Relaxed structures: amorphous SiO2/HfO2 with an oxide layer of 75% Ga and 25% Ac

Each slab has the added oxide between SiO2 below and HfO2 above. Learned potentials melted, quenched and relaxed it. DFT then relaxed only its middle, for up to 12 steps.

A slab (Ac2Ga6Hf24O108Si24), relaxed in r2SCAN:
164
Lattice="10.5 0 0 0 10.5 0 0 0 29" pbc="T T F"
O 3.771 7.743 5.348
O 9.585 5.311 5.451
O 9.933 0.17 5.626
O 9.465 2.635 5.574
O 1.26 6.575 5.625
O 5.697 9.625 5.628
O 1.648 9.165 5.726
O 7.476 1.032 5.989
Si 2.315 7.725 6.044
O 9.752 8.157 6.004
O 6.062 6.858 6.119
Si 5.131 8.196 6.135
Si 10.224 6.617 6.189
Si 9.016 1.282 6.342
O 4.958 1.707 6.325
Si 0.182 9.459 6.342
Si 9.757 3.975 6.379
Si 6.038 0.501 6.451
O 5.662 4.224 6.693
O 0.708 3.971 7.096
Si 4.71 3.021 7.263
O 3.136 3.356 7.291
Si 5.891 5.716 7.293
O 8.655 4.036 7.568
O 2.402 7.455 7.654
O 4.741 8.423 7.705
O 9.818 6.382 7.761
O 0.458 9.829 7.918
O 6.136 0.165 8.011
O 9.345 1.273 7.963
Si 1.774 3.389 8.162
O 4.539 5.926 8.184
O 7.151 5.95 8.282
Si 8.667 5.42 8.402
Si 3.788 7.325 8.461
O 1.317 1.88 8.592
Si 0.189 0.711 8.751
O 5.104 2.772 8.807
O 1.579 4.332 9.452
Si 6.011 0.116 9.594
O 9.322 5.057 9.84
O 4.386 10.472 9.931
O 3.542 7.833 9.959
O 6.693 9.303 10.23
O 6.612 1.453 10.306
Si 5.682 2.797 10.304
O 0.133 0.346 10.35
Si 0.346 4.894 10.453
O 6.254 4.265 10.62
Si 3.704 9.287 10.747
O 0.922 6.286 10.952
O 6.45 6.863 11.056
O 2.217 9.526 11.32
O 4.576 2.536 11.439
Si 6.36 8.409 11.547
O 0.206 3.804 11.647
Si 0.692 10.144 11.719
Si 6.268 5.415 11.773
O 4.7 8.696 11.913
O 10.204 8.961 12.2
Ac 2.544 6.89 12.361
O 7.564 5.043 12.658
O 4.964 5.548 12.739
Si 4.139 2.072 12.905
O 7.053 8.796 12.893
O 2.548 2.252 12.98
Ga 1.28 3.554 13.026
O 0.922 0.392 13.114
O 9.336 6.905 13.182
O 4.221 0.502 13.304
O 2.502 4.838 13.579
Si 10.023 8.28 13.696
Si 8.276 5.918 13.793
Ga 2.447 0.494 14.107
O 4.823 2.971 14.095
O 1.05 7.814 14.139
O 7.812 2.407 14.662
O 0.563 3.178 14.657
Hf 4.191 5.037 14.653
O 7.125 6.63 14.753
Ac 5.601 8.857 14.787
O 8.967 4.959 14.924
O 3.659 6.949 14.973
O 9.292 8.891 14.985
O 2.989 9.513 15.238
Hf 6.195 2.335 15.608
Ga 2.007 7.905 15.712
O 5.71 0.461 15.821
O 2.414 1.4 15.766
Hf 9.439 2.744 15.79
O 5.828 4.44 15.95
Ga 1.851 3.112 16.013
O 9.68 0.947 16.319
O 3.067 4.436 16.305
Hf 7.535 5.337 16.308
Ga 9.338 9.735 16.653
O 1.074 9.201 16.953
O 8.429 3.861 17.224
O 1.529 6.821 17.245
Hf 2.79 10.399 17.163
O 0.557 3.126 17.289
O 7.475 9.36 17.286
O 4.444 9.246 17.432
O 7.055 1.916 17.464
O 4.175 1.391 17.798
Ga 2.73 5.595 17.887
O 4.439 6.436 17.903
O 7.147 6.538 17.863
Hf 5.999 0.242 17.956
O 9.595 9.241 18.494
Si 5.793 5.86 18.604
O 5.859 4.293 18.895
Hf 0.819 8.127 18.894
O 2.569 4.167 18.988
Hf 7.908 2.961 19.15
Hf 7.889 8.249 19.116
O 2.477 9.44 19.069
Hf 4.067 2.742 19.275
Hf 0.537 3.144 19.296
Hf 4.161 8.277 19.26
O 9.453 4.238 19.492
O 6.039 9.347 19.455
O 9.456 1.725 19.581
O 2.516 6.942 19.649
O 5.97 1.7 19.695
O 2.383 1.767 19.722
O 9.525 7.117 19.663
O 5.889 6.895 19.818
O 0.716 2.893 21.338
O 4.222 2.893 21.332
O 7.721 2.894 21.335
O 0.721 8.144 21.348
O 4.223 8.145 21.348
O 7.725 8.147 21.349
O 0.721 0.366 21.535
O 4.221 0.365 21.535
O 7.721 0.366 21.542
O 0.723 5.618 21.536
O 4.222 5.619 21.531
O 7.722 5.621 21.537
Hf 2.471 1.483 21.818
Hf 5.971 1.481 21.82
Hf 9.47 1.484 21.824
Hf 2.473 6.735 21.829
Hf 5.972 6.736 21.828
Hf 9.473 6.737 21.83
Hf 0.721 4.147 22.922
Hf 4.221 4.146 22.917
Hf 7.72 4.145 22.92
Hf 0.721 9.4 22.931
Hf 4.221 9.4 22.932
Hf 7.721 9.398 22.935
O 2.472 2.854 23.287
O 5.97 2.852 23.289
O 9.467 2.853 23.295
O 2.473 5.294 23.35
O 5.969 5.293 23.349
O 2.471 8.106 23.302
O 5.973 8.104 23.304
O 9.474 8.106 23.305
O 2.471 0.05 23.353
O 5.968 0.047 23.356
O 9.472 0.049 23.357
O 9.471 5.294 23.35

A slab (Ac2Ga6Hf24O108Si24), relaxed in r2SCAN:
164
Lattice="10.5 0 0 0 10.5 0 0 0 29" pbc="T T F"
O 0.125 0.099 5.265
O 0.422 7.996 5.322
O 2.744 9.601 5.472
O 8.546 9.056 5.568
O 8.246 1.367 5.689
Si 1.164 9.407 5.73
O 8.871 6.288 5.832
O 7.656 3.997 5.873
Si 9.131 0.048 5.971
Si 9.46 7.758 6.052
O 4.395 0.877 6.421
O 6.388 6.367 6.409
O 4.925 8.612 6.486
Si 7.702 5.45 6.608
Si 7.792 2.586 6.679
Si 3.871 9.848 6.656
O 3.899 6.18 7.129
O 3.931 3.467 7.233
Si 5.206 7.167 7.169
O 6.352 2.299 7.332
O 1.158 9.436 7.342
Si 4.771 2.083 7.465
O 9.299 10.493 7.601
O 9.624 7.905 7.688
O 8.867 2.793 7.89
Si 3.706 4.853 8.065
Si 10.282 9.322 8.148
O 7.91 5.144 8.213
O 3.472 9.816 8.244
O 5.641 7.363 8.734
O 2.251 5.004 8.763
O 4.45 1.598 8.978
Si 8.786 3.986 9.001
O 4.889 4.882 9.186
O 10.262 4.601 9.337
Si 3.903 0.179 9.576
O 0.84 6.999 9.714
O 10.288 9.318 9.746
Si 1.087 5.414 9.77
Si 5.614 6.176 9.85
O 5.226 10.093 10.315
O 7.076 5.883 10.409
O 8.328 3.456 10.458
O 2.618 0.284 10.619
Si 0.163 8.063 10.72
O 7.925 0.018 11.126
O 4.705 6.639 11.119
O 1.563 5.189 11.314
Si 6.37 10.068 11.472
O 9.484 7.413 11.602
O 6.56 8.445 11.746
O 1.256 8.74 11.708
O 0.072 0.604 11.805
Ga 7.948 6.539 11.792
Si 1.557 10.342 11.808
Si 8.839 3.497 11.997
Si 8.989 0.552 12.253
O 10.43 3.49 12.263
Si 5.387 7.442 12.339
O 8.369 2.079 12.622
Si 1.206 4.403 12.659
O 5.862 0.364 12.76
O 8.277 4.818 12.778
O 6.498 6.473 13.12
O 4.283 8.193 13.135
O 2.416 3.504 13.179
O 2.193 0.004 13.305
O 8.813 10.356 13.693
O 0.675 5.328 13.968
Ga 7.31 5.382 14.414
O 2.167 7.526 14.528
Hf 3.203 9.198 14.466
Ac 6.757 1.171 14.693
Ga 2.985 3.334 14.867
Si 0.897 6.698 14.947
O 10.101 7.729 15.019
O 6.506 3.908 15.092
O 5.101 9.373 15.325
O 9.208 2.321 15.542
O 4.526 2.365 15.455
O 3.964 4.818 15.523
O 8.823 5.385 15.55
O 6.93 7.146 15.596
Ac 10.33 10.473 15.65
Hf 10.284 3.885 15.841
O 1.599 2.841 15.95
Si 5.138 3.824 15.985
Ga 8.775 7.164 16.143
Si 6.211 8.534 16.108
O 2.185 9.827 16.104
O 7.516 9.568 16.275
O 1.012 5.908 16.373
O 5.547 3.816 17.573
O 5.742 8.347 17.671
O 0.206 8.674 17.66
O 0.103 3.765 17.761
O 0.702 0.899 17.882
O 8.404 7.528 17.941
O 6.048 0.951 17.969
Ga 1.988 6.133 17.974
O 3.214 0.959 18.1
O 8.526 0.954 18.143
O 2.94 7.747 18.082
Hf 1.922 2.595 18.207
O 2.857 4.485 18.159
O 8.157 4.461 18.239
Hf 2.017 9.681 18.16
Hf 7.24 9.805 18.396
Hf 7.227 2.624 18.485
Ga 7.463 6.095 18.704
O 0.57 6.149 19.203
O 5.775 6.123 19.265
Hf 10.038 7.983 19.434
Hf 4.646 0.908 19.517
Hf 4.469 4.415 19.478
Hf 9.888 4.385 19.537
Hf 4.532 7.882 19.455
Hf 10.029 0.892 19.565
O 0.67 2.639 19.836
O 5.846 9.636 19.813
O 3.344 2.673 19.928
O 5.862 2.724 19.868
O 3.365 9.619 19.882
O 8.62 9.551 19.907
O 0.699 9.671 19.87
O 8.622 2.656 20.014
O 3.45 6.155 20.055
O 8.698 6.18 20.085
O 4.527 0.897 21.646
O 4.526 7.897 21.648
O 9.779 0.898 21.658
O 4.527 4.404 21.651
O 9.778 4.401 21.659
O 9.779 7.895 21.658
O 2 0.897 21.844
O 7.251 0.898 21.848
O 1.997 4.401 21.839
O 7.252 4.399 21.848
O 1.996 7.894 21.845
O 7.251 7.899 21.851
Hf 3.116 2.65 22.126
Hf 8.369 2.648 22.139
Hf 3.117 6.148 22.131
Hf 8.369 6.15 22.142
Hf 3.115 9.646 22.128
Hf 8.367 9.649 22.14
Hf 0.534 0.896 23.239
Hf 5.777 0.897 23.233
Hf 0.535 4.397 23.24
Hf 5.781 4.398 23.236
Hf 0.532 7.895 23.242
Hf 5.776 7.898 23.237
O 4.484 2.649 23.6
O 9.739 2.648 23.613
O 4.483 6.157 23.609
O 9.736 6.154 23.619
O 4.484 9.649 23.601
O 9.74 9.65 23.612
O 6.925 2.648 23.66
O 1.681 2.65 23.655
O 1.681 6.143 23.662
O 6.924 6.146 23.664
O 1.682 9.645 23.661
O 6.926 9.649 23.664

A slab (Ac2Ga6Hf24O108Si24), relaxed in r2SCAN:
164
Lattice="10.5 0 0 0 10.5 0 0 0 29" pbc="T T F"
O 7.008 1.477 5.291
O 7.602 4.289 5.324
O 7.91 9.407 5.377
O 3.692 1.853 5.492
O 8.846 6.849 5.55
O 3.615 4.779 5.592
O 2.352 7.379 5.667
O 5.194 10.15 5.695
O 0.074 8.82 5.9
Si 6.789 10.482 5.936
O 2.514 9.981 5.993
Si 7.038 2.917 6.061
Si 9.007 8.393 6.102
Si 3.836 0.393 6.245
Si 3.943 3.288 6.246
Si 7.943 5.652 6.197
Si 2.973 6.073 6.414
Si 1.629 8.667 6.388
O 6.534 6.389 6.509
O 5.534 3.272 6.602
O 8.116 2.613 7.227
O 1.665 5.462 7.166
O 4.109 6.675 7.42
O 2.869 3.189 7.476
O 8.678 5.124 7.561
O 6.96 10.434 7.556
O 8.649 8.45 7.701
O 0.127 3.354 7.779
Si 5.672 6.67 7.84
O 3.984 0.674 7.851
Si 1.584 4.051 7.944
O 1.655 8.47 8.014
Si 9.042 3.619 8.075
O 6.181 8.06 8.536
Si 7.398 9.168 8.477
O 5.913 5.393 8.808
O 1.795 0.276 9.251
Si 3.318 0.886 9.319
Si 1.462 9.19 9.439
O 1.76 4.408 9.502
O 8.844 3.179 9.603
O 10.441 8.822 9.82
O 3.232 2.324 10.047
O 7.918 9.559 9.964
O 4.229 10.47 10.295
Si 5.692 5.037 10.407
Si 2.782 3.789 10.591
O 6.559 3.691 10.721
O 4.124 4.679 10.718
O 2.363 8.708 10.702
Si 9.316 9.409 10.764
Si 8.099 3.383 11.021
O 9.89 0.33 11.317
O 6.202 6.131 11.431
Si 3.617 9.483 11.427
O 9.048 4.466 11.766
O 8.062 2.021 11.966
O 1.912 3.847 11.958
O 4.654 8.461 11.992
O 9.128 8.473 12.105
Ga 0.192 4.047 12.374
Si 9.321 1.197 12.544
O 3.116 10.456 12.682
O 10.346 2.275 13.188
Ac 5.622 7.075 13.42
Si 8.899 8.89 13.643
O 9 0.062 13.726
Si 3.987 0.572 13.888
O 3.857 2.207 13.874
O 5.479 0.089 14.092
O 10.387 4.778 14.108
O 7.473 8.523 14.242
O 3.223 4.728 14.705
O 9.944 8.147 14.705
O 5.732 3.888 14.839
Si 4.154 3.418 14.885
Ga 10.279 3.059 14.968
O 3.461 7.675 14.982
O 7.563 5.678 15.225
O 3.278 0.094 15.365
Hf 9.524 6.085 15.383
O 1.38 2.575 15.548
Ac 7.182 0.168 15.713
O 8.81 2.314 15.791
Si 6.329 4.933 15.972
Hf 2.979 6.095 16.095
Ga 3.865 8.995 16.144
O 4.023 2.818 16.424
O 5.082 5.896 16.353
O 0.9 6.806 16.367
Ga 0.057 8.564 16.568
Hf 2.303 1.392 16.671
O 10.008 4.561 16.668
O 1.022 10.209 16.759
O 5.506 9.048 16.934
O 6.932 4.089 17.282
O 9.018 6.939 17.308
O 9 9.559 17.32
Ga 8.777 3.247 17.389
O 2.285 4.957 17.701
O 3.227 8.052 17.747
O 6.446 1.305 17.773
O 3.755 1.066 18.197
Hf 5.064 2.66 18.243
Hf 10.491 5.883 18.333
O 1.252 1.815 18.432
Hf 10.48 0.177 18.495
O 9.042 1.696 18.545
O 0.314 8.277 18.537
O 5.066 4.672 18.83
Hf 5.206 8.333 18.829
O 8.975 4.355 18.93
Hf 8.454 8.191 18.999
O 6.742 6.901 19.075
O 6.795 9.516 19.273
Hf 3.149 4.979 19.45
Hf 7.465 0.948 19.48
Hf 7.085 4.876 19.472
Hf 2.179 8.241 19.539
Ga 2.615 1.171 19.656
O 1.479 6.287 19.709
O 6.616 2.843 19.78
O 1.474 10.158 19.805
O 3.625 2.933 19.906
O 9.279 6.597 19.945
O 4.006 6.788 19.923
O 4.026 9.578 19.93
O 9.149 10.019 19.956
O 7.97 1.234 21.574
O 2.72 1.251 21.574
O 2.721 4.745 21.568
O 7.97 4.735 21.568
O 7.97 8.237 21.572
O 2.72 8.253 21.571
O -0.001 1.244 21.77
O 5.249 1.242 21.767
O -0.001 4.742 21.77
O 5.249 4.742 21.764
O 5.249 8.245 21.766
O 10.497 8.247 21.771
Hf 4.137 6.494 22.049
Hf 4.134 2.993 22.053
Hf 9.385 2.991 22.055
Hf 9.387 6.491 22.055
Hf 4.133 9.994 22.056
Hf 9.383 9.994 22.058
Hf 1.47 1.247 23.161
Hf 6.719 1.237 23.158
Hf 1.475 4.744 23.156
Hf 6.722 4.737 23.154
Hf 1.472 8.247 23.158
Hf 6.72 8.238 23.157
O 2.768 3 23.529
O 8.014 2.986 23.526
O 2.77 6.497 23.522
O 8.019 6.481 23.527
O 2.765 9.998 23.531
O 8.014 9.982 23.532
O 0.324 2.996 23.586
O 5.573 2.99 23.581
O 0.33 6.496 23.581
O 5.577 6.491 23.578
O 0.323 9.999 23.587
O 5.572 9.99 23.584

A slab (Ac2Ga6Hf24O108Si24), relaxed in r2SCAN:
164
Lattice="10.5 0 0 0 10.5 0 0 0 29" pbc="T T F"
O 0.666 5.363 5.213
O 9.705 2.914 5.294
O 2.442 7.147 5.582
O 10.183 0.298 5.721
O 4.953 0.424 5.653
O 7.594 1.298 5.732
O 0.193 8.203 5.819
O 2.316 9.972 5.819
Si 10.303 4.247 6.028
Si 0.956 6.766 6.036
Si 9.18 1.547 6.071
O 4.221 5.457 6.061
O 5.508 2.968 6.188
Si 6.073 1.426 6.335
O 6.653 5.391 6.326
O 4.506 8.368 6.281
Si 0.749 9.684 6.285
Si 3.874 9.891 6.356
O 9.153 5.271 6.487
Si 3.725 6.947 6.518
Si 5.353 4.503 6.705
O 0.578 3.699 7.349
Si 7.882 5.614 7.331
O 0.909 6.389 7.635
O 9.308 1.839 7.669
O 6.154 0.969 7.901
O 0.769 9.697 7.918
O 3.804 10.355 7.92
O 7.91 7.113 7.982
O 3.369 6.848 8.114
O 5.13 4.514 8.326
Si 10.492 2.656 8.445
O 7.689 4.542 8.553
O 1.204 1.643 8.823
Si 2.011 6.292 8.821
Si 4.909 0.551 8.87
Si 0.783 0.121 9.198
Si 6.336 4.669 9.432
O 2.171 4.856 9.566
Si 7.692 7.195 9.575
O 4.095 1.67 9.739
O 9.893 3.425 9.706
O 7.436 8.723 9.829
O 9.836 0.165 9.938
O 1.542 7.309 10.03
O 6.418 6.214 10.057
O 1.885 10.04 10.197
O 5.574 10.3 10.173
O 8.983 6.734 10.402
O 6.484 3.588 10.587
Si 6.703 9.502 11.03
Si 2.298 4.487 11.167
Si 9.983 3.438 11.32
Si 3.941 1.897 11.35
O 3.463 3.439 11.414
Si 9.448 0.445 11.497
O 1.021 3.679 11.707
Si 1.609 7.219 11.656
O 7.954 10.334 11.746
O 9.436 2.02 11.835
Si 1.836 10.135 11.793
O 9.218 4.7 11.931
O 2.543 5.917 11.925
Si 9.214 6.306 11.952
O 5.952 8.492 12.046
O 2.972 0.773 12.133
O 5.314 2.03 12.207
Si 6.239 3.401 12.196
O 0.147 6.984 12.33
O 2.252 8.613 12.314
O 0.296 10.379 12.297
O 5.512 4.852 12.626
Ga 6.145 6.733 12.642
O 8.012 6.771 12.934
O 7.441 3.269 13.193
O 5.353 6.85 14.287
O 2.845 4.738 14.432
Hf 4.767 4.615 14.651
Ac 3.793 8.84 14.905
Ga 7.787 3.16 14.997
O 4.788 2.657 15.11
O 7.385 1.414 15.254
O 1.877 7.381 15.291
O 6.605 4.584 15.71
Ac 7.537 7.296 15.711
O 9.282 3.55 15.883
Ga 2.45 5.718 15.868
O 9.713 6.3 16.141
Hf 5.738 1.313 16.185
Ga 0.334 7.789 16.221
O 5.797 9.679 16.158
O 2.353 9.992 16.249
O 9.398 8.933 16.425
O 4.325 5.544 16.529
O 1.367 5.312 17.245
Hf 9.797 4.658 17.342
O 6.528 2.498 17.678
Hf 5.758 4.445 17.716
O 4.44 0.595 17.837
O 1.022 8.081 17.915
O 7.742 5.194 17.968
O 7.254 7.964 17.985
O 4.055 8.412 18.028
O 0.65 3.192 18.138
O 3.936 3.446 18.131
Ga 9.29 9.521 18.192
Hf 2.335 9.724 18.153
O 7.778 0.081 18.436
Hf 5.864 9.583 18.406
O 0.258 0.092 18.548
Ga 2.268 4.209 18.523
O 5.649 5.868 19.199
O 9.701 5.778 19.284
Hf 7.711 6.694 19.414
O 2.469 0.716 19.512
Hf 0.633 1.802 19.538
Hf 7.364 1.814 19.507
Hf 4.158 1.864 19.482
O 2.457 5.835 19.513
Hf 0.735 7.008 19.564
Hf 4.087 7.106 19.577
O 9.324 8.298 19.78
O 5.777 0.558 19.894
O 9.227 2.572 19.911
O 5.871 3.173 20.011
O 5.771 8.322 20.046
O 2.354 8.39 20.044
O 2.316 3.098 20.08
O 0.58 7.155 21.639
O 7.573 7.155 21.643
O 0.571 1.904 21.657
O 4.074 1.902 21.653
O 7.573 1.906 21.652
O 4.074 7.153 21.65
O 0.579 4.43 21.842
O 4.077 4.429 21.843
O 7.577 4.433 21.84
O 0.577 9.684 21.836
O 4.078 9.681 21.849
O 7.575 9.683 21.843
Hf 2.327 3.314 22.136
Hf 5.827 3.316 22.131
Hf 9.326 3.318 22.137
Hf 2.326 8.567 22.128
Hf 5.827 8.567 22.133
Hf 9.326 8.57 22.122
Hf 0.576 0.649 23.237
Hf 4.077 0.652 23.238
Hf 7.577 0.654 23.236
Hf 0.579 5.907 23.226
Hf 4.078 5.9 23.233
Hf 7.578 5.905 23.228
O 2.326 1.946 23.612
O 5.824 1.947 23.607
O 9.32 1.95 23.614
O 2.321 7.198 23.603
O 5.83 7.196 23.605
O 9.328 7.201 23.593
O 2.329 4.756 23.658
O 5.828 4.754 23.656
O 9.328 4.761 23.656
O 2.323 10.004 23.657
O 5.829 10.004 23.664
O 9.329 10.006 23.654

A slab (Ac2Ga6Hf24O108Si24), relaxed in r2SCAN:
164
Lattice="10.5 0 0 0 10.5 0 0 0 29" pbc="T T F"
O 9.567 7.525 5.236
O 6.724 8.22 5.214
O 1.742 6.793 5.691
O 4.538 7.1 5.735
Si 8.147 7.855 6.004
Si 0.199 6.823 6.214
Si 5.357 8.448 6.153
O 7.968 3.675 6.384
O 10.166 5.298 6.463
Si 3.17 6.574 6.464
O 4.016 9.436 6.495
O 6.979 1.038 6.676
O 5.403 3.307 6.664
O 3.407 5.007 6.715
O 7.877 6.436 6.848
O 8.493 9.266 6.786
Si 6.842 2.643 7.012
Si 8.683 5.002 7.07
O 6.141 8.973 7.51
Si 7.304 10.127 7.497
Si 4.506 4.257 7.631
O 0.11 7.643 7.616
O 3.148 7.397 7.868
Si 3.329 9.028 7.943
O 1.824 9.548 8.193
O 5.345 5.358 8.544
O 6.963 2.756 8.622
O 3.683 3.305 8.642
O 8.854 4.557 8.643
Si 0.592 8.653 8.78
O 7.638 0.006 9.024
O 9.391 1.949 9.269
O 4.172 9.455 9.259
O 10.077 9.801 9.263
Si 8.328 3.2 9.386
Si 9.047 0.415 9.777
O 0.856 7.706 10.047
Si 5.074 5.809 10.08
Si 3.869 3.154 10.248
O 4.247 7.143 10.322
O 6.608 6.066 10.587
Si 4.675 8.675 10.594
O 2.509 2.439 10.73
O 4.09 4.695 10.781
O 6.313 8.654 10.754
O 5.214 2.443 10.865
O 7.786 3.394 10.895
O 8.827 7.59 10.914
Si 10.386 7.122 11.194
Si 7.25 7.421 11.226
O 10.471 5.53 11.325
O 9.041 0.444 11.411
Si 6.463 3.026 11.762
O 3.978 9.131 11.973
Si 1.632 2.337 12.089
O 0.31 3.251 12.105
O 0.966 0.875 12.397
O 5.971 4.335 12.602
O 0.521 7.576 12.579
Si 10.406 4.687 12.732
Si 9.888 0.53 12.811
O 6.927 2.019 12.909
O 7.071 7.155 12.853
O 6.83 10.035 13.23
O 2.61 2.719 13.297
O 8.916 4.77 13.295
O 3.308 6.833 13.287
Si 3.571 8.4 13.412
Ga 7.254 5.338 13.458
O 10.029 9.605 13.558
Si 6.383 0.899 13.918
Si 0.672 8.51 13.866
O 2.178 9.186 13.904
Ac 3.808 4.699 14.045
O 0.972 5.033 13.954
O 9.432 1.475 14.052
Ga 6.525 8.507 14.113
O 4.858 1.215 14.403
O 4.756 8.609 14.495
O 6.442 5.481 15.082
Ac 1.893 1.314 15.24
O 0.439 7.697 15.222
O 7.021 0.901 15.488
Ga 0.482 5.929 15.517
O 7.545 8.217 15.559
O 9.328 5.373 16.014
Hf 9.021 1.31 16.057
O 3.115 3.414 16.076
Ga 5.146 0.75 16.212
O 10.322 10.364 16.235
O 3.489 10.415 16.336
O 0.01 2.683 16.401
Hf 7.563 6.456 16.386
O 1.116 5.49 17.36
O 5.273 2.061 17.523
Ga 3.953 3.437 17.646
O 6.07 7.203 17.64
O 8.265 2.759 17.705
Hf 9.993 4.147 17.714
O 8.742 7.948 17.841
O 1.56 8.21 17.768
O 8.443 0.097 17.888
O 1.559 0.273 18.039
O 5.258 4.681 18.034
O 5.292 10.055 17.95
O 8.227 5.267 18.102
Hf 10.382 9.349 18.056
Hf 3.161 9.44 18.058
Hf 6.991 8.985 18.311
Ga 6.891 3.911 18.578
O 3.264 2.513 19.127
O 3.624 7.713 19.053
O 10.389 2.579 19.205
Hf 1.632 6.56 19.163
Hf 5.191 1.155 19.401
Hf 8.571 1.428 19.421
Hf 5.117 6.351 19.36
Hf 1.563 1.532 19.532
Hf 8.74 6.676 19.541
O 10.478 7.775 19.631
O 6.762 2.469 19.746
O 10.371 5.226 19.703
O 3.407 0.005 19.849
O 10.251 0.037 19.839
O 3.275 5.356 19.828
O 6.975 7.807 19.871
O 6.882 10.473 19.889
O 6.818 5.215 20
O 1.597 1.139 21.54
O 5.109 1.14 21.538
O 8.602 1.146 21.538
O 1.605 6.389 21.533
O 5.1 6.391 21.535
O 8.601 6.394 21.532
O 1.603 3.859 21.729
O 5.102 3.861 21.725
O 8.602 3.866 21.733
O 1.6 9.111 21.73
O 5.101 9.113 21.734
O 8.601 9.117 21.729
Hf 3.352 4.977 22.016
Hf 6.851 4.98 22.015
Hf 10.353 4.978 22.015
Hf 3.351 10.226 22.02
Hf 6.851 10.232 22.022
Hf 10.351 10.231 22.021
Hf 1.601 2.392 23.123
Hf 5.102 2.394 23.12
Hf 8.601 2.393 23.124
Hf 1.6 7.639 23.119
Hf 5.1 7.641 23.121
Hf 8.6 7.644 23.117
O 3.353 1.097 23.49
O 6.855 1.099 23.498
O 10.349 1.098 23.498
O 3.352 3.539 23.546
O 6.849 3.542 23.544
O 10.352 3.541 23.547
O 3.352 6.345 23.491
O 6.85 6.348 23.49
O 10.353 6.347 23.487
O 3.348 8.787 23.549
O 6.851 8.79 23.547
O 10.349 8.789 23.546

A slab (Ac2Ga6Hf24O108Si24), relaxed in r2SCAN:
164
Lattice="10.5 0 0 0 10.5 0 0 0 29" pbc="T T F"
O 8.241 4.316 5.201
O 5.349 4.508 5.333
O 0.232 5.026 5.32
O 10.277 2.437 5.722
O 2.716 5.594 5.734
O 0.695 7.567 5.791
Si 9.689 3.949 5.906
Si 6.854 4.629 6.016
O 0.072 10.287 5.969
Si 1.188 6.043 6.138
O 2.595 9.152 6.149
O 8.18 1.117 6.163
Si 3.985 4.705 6.259
O 5.634 1.477 6.382
Si 9.772 1.103 6.521
O 3.477 3.138 6.498
O 6.851 6.189 6.525
Si 0.996 9.025 6.457
O 5.046 8.304 6.962
Si 7.044 1.832 7.077
Si 4.295 1.884 7.195
O 6.988 3.467 7.167
Si 3.743 9.258 7.299
O 3.729 0.395 7.512
O 9.613 4.097 7.534
O 4.532 5.652 7.509
Si 5.669 6.847 7.465
O 0.929 5.877 7.749
O 0.747 9.041 8.068
O 9.845 1.242 8.172
O 7.288 1.22 8.573
O 4.702 2.615 8.579
Si 10.188 5.199 8.572
O 3.22 8.6 8.692
O 8.946 6.193 8.856
O 6.398 7.083 8.89
Si 1.72 8.823 9.349
Si 8.695 1.35 9.382
O 2.473 3.181 9.61
Si 7.576 6.302 9.703
O 0.209 4.463 9.895
Si 3.921 2.547 9.954
O 8.71 2.742 10.232
O 7.171 4.826 10.228
O 1.334 7.514 10.188
O 1.52 10.173 10.238
O 3.862 0.976 10.328
O 8.739 0.227 10.563
Si 1.319 3.57 10.661
O 7.937 7.111 11.05
O 4.565 3.37 11.179
Si 7.978 3.806 11.21
O 0.854 2.131 11.301
Si 1.236 0.542 11.578
Ga 1.712 6.547 11.609
O 4.411 9.252 11.676
Si 4.032 0.316 11.796
O 1.891 4.639 11.753
O 6.942 3.119 12.216
O 9.033 4.626 12.17
Si 8.927 10.441 12.171
O 0.036 10.316 12.378
O 2.571 0.492 12.506
O 5.165 1.201 12.511
Si 5.385 2.818 12.488
O 3.313 6.928 12.508
Si 7.533 7.617 12.499
O 8.14 9.08 12.584
O 0.334 6.571 12.841
O 5.965 7.451 12.805
Si 4.437 8.08 12.809
O 8.398 0.968 13.276
Si 9.63 5.616 13.307
O 8.319 6.693 13.734
O 4.818 3.543 13.8
Ac 2.578 4.888 14.19
O 4.211 8.763 14.239
O 10.238 4.796 14.576
O 5.918 1.126 14.981
Hf 7.774 0.756 15.144
O 2.91 2.924 15.333
O 8.278 2.698 15.476
O 4.048 6.2 15.52
O 8.287 9.277 15.499
O 0.441 1.868 15.566
Ga 7.953 7.493 15.644
Ga 9.969 3.345 15.678
Hf 4.856 2.645 15.777
O 6.334 4.177 16.083
Hf 3.88 8.154 16.084
O 2.018 8.331 16.334
O 6.416 7.135 16.601
Ga 1.901 2.043 16.682
O 9.321 6.878 16.721
Ga 5.256 5.551 16.806
Ac 10.479 9.314 16.954
O 3.618 1.429 17.206
O 4.955 9.509 17.258
O 8.574 0.928 17.38
O 6.077 1.85 17.352
Hf 7.601 3.147 17.364
O 9.535 3.981 17.571
O 4.355 4.081 17.559
O 1.208 0.657 17.828
O 1.657 3.61 17.756
O 4.304 7.041 18.007
Hf 4.973 0.741 18.442
O 7.08 4.886 18.53
Hf 8.682 6.078 18.453
Hf 5.979 8.285 18.554
O 7.811 7.694 18.985
O 6.643 10.173 19.114
Hf 3.315 3.841 19.239
Hf 8.385 0.656 19.341
Hf 0.381 3.716 19.264
O 7.463 2.519 19.418
O 1.914 8.942 19.411
O 2.102 5.453 19.548
O 9.944 9.835 19.54
Hf 2.987 7.337 19.562
Hf 1.269 0.397 19.735
O 10.032 1.948 19.95
O 1.992 2.342 19.874
O 4.792 2.315 19.886
Ga 6.21 3.823 19.897
O 9.901 5.426 19.874
O 4.82 5.176 20.026
O 4.595 8.71 19.98
O 3.251 0.287 21.616
O 8.501 0.289 21.619
O 3.253 3.793 21.618
O 8.503 3.787 21.618
O 3.252 7.288 21.617
O 8.502 7.29 21.617
O 0.528 0.287 21.814
O 5.782 0.289 21.814
O 0.532 3.788 21.814
O 5.781 3.788 21.816
O 0.53 7.284 21.814
O 5.781 7.29 21.813
Hf 4.669 2.038 22.098
Hf 9.917 2.038 22.1
Hf 4.667 5.539 22.101
Hf 9.917 5.535 22.101
Hf 4.667 9.039 22.1
Hf 9.916 9.035 22.1
Hf 2.003 0.286 23.201
Hf 7.255 0.288 23.205
Hf 2.005 3.787 23.204
Hf 7.255 3.788 23.204
Hf 2.004 7.285 23.204
Hf 7.253 7.288 23.203
O 0.86 2.038 23.627
O 3.301 2.039 23.569
O 6.109 2.038 23.629
O 8.552 2.041 23.576
O 0.858 5.536 23.63
O 3.301 5.541 23.576
O 6.108 5.54 23.628
O 8.549 5.539 23.573
O 0.86 9.036 23.624
O 3.302 9.038 23.575
O 6.11 9.04 23.627
O 8.552 9.038 23.576
